Relaxed crystal structures

ZrSiTe (P4/nmm), relaxed in r2SCAN:
{"group": "P4/nmm", "origin": 2, "cell": {"a": 3.685, "c": 10.285}, "sites": [["Si", "2a", 0.75, 0.25, 0], ["Zr", "2c", 0.25, 0.25, 0.2073], ["Te", "2c", 0.25, 0.25, 0.6594]]}

Zr2Si2AsTe (P4mm), relaxed in r2SCAN:
{"group": "P4mm", "cell": {"a": 3.685, "c": 8.653}, "sites": [["Si", "2c", 0.5, 0, 0], ["Zr", "1a", 0, 0, 0.2518], ["As", "1b", 0.5, 0.5, 0.3568], ["Te", "1a", 0, 0, 0.6065], ["Zr", "1b", 0.5, 0.5, 0.7547]]}

Zr2GeIrTe2 (P-4m2), relaxed in PBEsol:
{"group": "P-4m2", "cell": {"a": 3.866, "c": 8.325}, "sites": [["Ge", "1a", 0, 0, 0], ["Ir", "1b", 0.5, 0.5, 0], ["Zr", "2g", 0, 0.5, 0.2381], ["Te", "2g", 0, 0.5, 0.6265]]}

Zr2SnIrTe2 (P-4m2), relaxed in r2SCAN:
{"group": "P-4m2", "cell": {"a": 3.997, "c": 8.517}, "sites": [["Sn", "1a", 0, 0, 0], ["Ir", "1b", 0.5, 0.5, 0], ["Zr", "2g", 0, 0.5, 0.2471], ["Te", "2g", 0, 0.5, 0.6271]]}

ZrInB (P-3m1), relaxed in r2SCAN:
{"group": "P-3m1", "cell": {"a": 3.252, "c": 11.032}, "sites": [["Zr", "2c", 0, 0, 0.1516], ["B", "2d", "1/3", "2/3", -0.0006], ["In", "2d", "1/3", "2/3", 0.3813]]}

ZrInB (R-3m), no spin, relaxed in r2SCAN:
{"group": "R-3m", "cell": {"a": 3.269, "c": 32.131}, "sites": [["Zr", "6c", 0, 0, 0.0519], ["In", "6c", 0, 0, 0.2048], ["B", "6c", 0, 0, 0.3335]]}

ZrInB (R-3m), relaxed in r2SCAN:
{"group": "R-3m", "cell": {"a": 3.27, "c": 32.135}, "sites": [["Zr", "6c", 0, 0, 0.0519], ["In", "6c", 0, 0, 0.2048], ["B", "6c", 0, 0, 0.3335]]}

Zr3Ru2Pb2 (I4/mmm), relaxed in PBEsol:
{"group": "I4/mmm", "cell": {"a": 3.214, "c": 28.326}, "sites": [["Zr", "2a", 0, 0, 0], ["Zr", "4e", 0, 0, 0.1145], ["Ru", "4e", 0, 0, 0.4428], ["Pb", "4e", 0, 0, 0.3021]]}

Zr3Ru2In2 (I4/mmm), no spin, relaxed in r2SCAN:
{"group": "I4/mmm", "cell": {"a": 3.207, "c": 27.026}, "sites": [["Zr", "2a", 0, 0, 0], ["Zr", "4e", 0, 0, 0.1226], ["Ru", "4e", 0, 0, 0.4389], ["In", "4e", 0, 0, 0.295]]}

Zr3Rh2In2 (I4/mmm), relaxed in PBEsol:
{"group": "I4/mmm", "cell": {"a": 3.197, "c": 26.592}, "sites": [["Zr", "2a", 0, 0, 0], ["Zr", "4e", 0, 0, 0.1254], ["Rh", "4e", 0, 0, 0.4395], ["In", "4e", 0, 0, 0.294]]}

ZrGaSi (Cmcm), relaxed in r2SCAN:
{"group": "Cmcm", "cell": {"a": 3.781, "b": 29.187, "c": 3.77}, "sites": [["Zr", "4c", 0, 0.2135, 0.25], ["Zr", "4c", 0, 0.8863, 0.25], ["Si", "4c", 0, 0.3081, 0.25], ["Si", "4c", 0, 0.6388, 0.25], ["Ga", "4c", 0, 0.4651, 0.25], ["Ga", "4c", 0, 0.0403, 0.25]]}

Zr6Ru4In3 (I4/mmm), relaxed in PBEsol:
{"group": "I4/mmm", "cell": {"a": 3.19, "c": 48.308}, "sites": [["In", "2a", 0, 0, 0], ["In", "4e", 0, 0, 0.2255], ["Zr", "4e", 0, 0, 0.4553], ["Zr", "4e", 0, 0, 0.3878], ["Zr", "4e", 0, 0, 0.32], ["Ru", "4e", 0, 0, 0.0785], ["Ru", "4e", 0, 0, 0.1459]]}

Zr3Os2Cd2 (I4/mmm), relaxed in PBEsol:
{"group": "I4/mmm", "cell": {"a": 3.182, "c": 26.022}, "sites": [["Zr", "2a", 0, 0, 0], ["Zr", "4e", 0, 0, 0.1272], ["Os", "4e", 0, 0, 0.4359], ["Cd", "4e", 0, 0, 0.2878]]}

Zr4Ga3Si4 (Cmcm), relaxed in r2SCAN:
{"group": "Cmcm", "cell": {"a": 3.781, "b": 53.921, "c": 3.756}, "sites": [["Zr", "4c", 0, 0.7078, 0.25], ["Zr", "4c", 0, 0.345, 0.25], ["Zr", "4c", 0, 0.1157, 0.25], ["Zr", "4c", 0, 0.9386, 0.25], ["Si", "4c", 0, 0.8024, 0.25], ["Si", "4c", 0, 0.1675, 0.25], ["Si", "4c", 0, 0.396, 0.25], ["Si", "4c", 0, 0.5753, 0.25], ["Ga", "4c", 0, 0.2505, 0.25], ["Ga", "4c", 0, 0.4812, 0.25], ["Ga", "4c", 0, 0.0216, 0.25]]}

Zr3Os2Hg2 (I4/mmm), relaxed in r2SCAN:
{"group": "I4/mmm", "cell": {"a": 3.209, "c": 26.437}, "sites": [["Zr", "2a", 0, 0, 0], ["Zr", "4e", 0, 0, 0.1262], ["Os", "4e", 0, 0, 0.4364], ["Hg", "4e", 0, 0, 0.2912]]}

Zr3Os2Hg2 (P4/mmm), relaxed in r2SCAN:
{"group": "P4/mmm", "cell": {"a": 3.224, "c": 26.276}, "sites": [["Hg", "1a", 0, 0, 0], ["Zr", "2h", 0.5, 0.5, 0.0807], ["Os", "2g", 0, 0, 0.1431], ["Zr", "2h", 0.5, 0.5, 0.2068], ["Os", "2g", 0, 0, 0.2707], ["Zr", "2h", 0.5, 0.5, 0.3334], ["Hg", "2g", 0, 0, 0.4166], ["Hg", "1d", 0.5, 0.5, 0.5]]}

Zr3Os2Hg2 (R3), relaxed in r2SCAN:
{"group": "R3", "cell": {"a": 12.656, "c": 5.799}, "sites": [["Hg", "3a", 0, 0, 0], ["Os", "3a", 0, 0, 0.4941], ["Zr", "9b", 0.234, 0.1917, 0.2908], ["Zr", "9b", 0.783, 0.8377, 0.6801], ["Os", "9b", 0.255, 0.2023, 0.792], ["Hg", "9b", 0.7402, 0.7883, 0.1826]]}
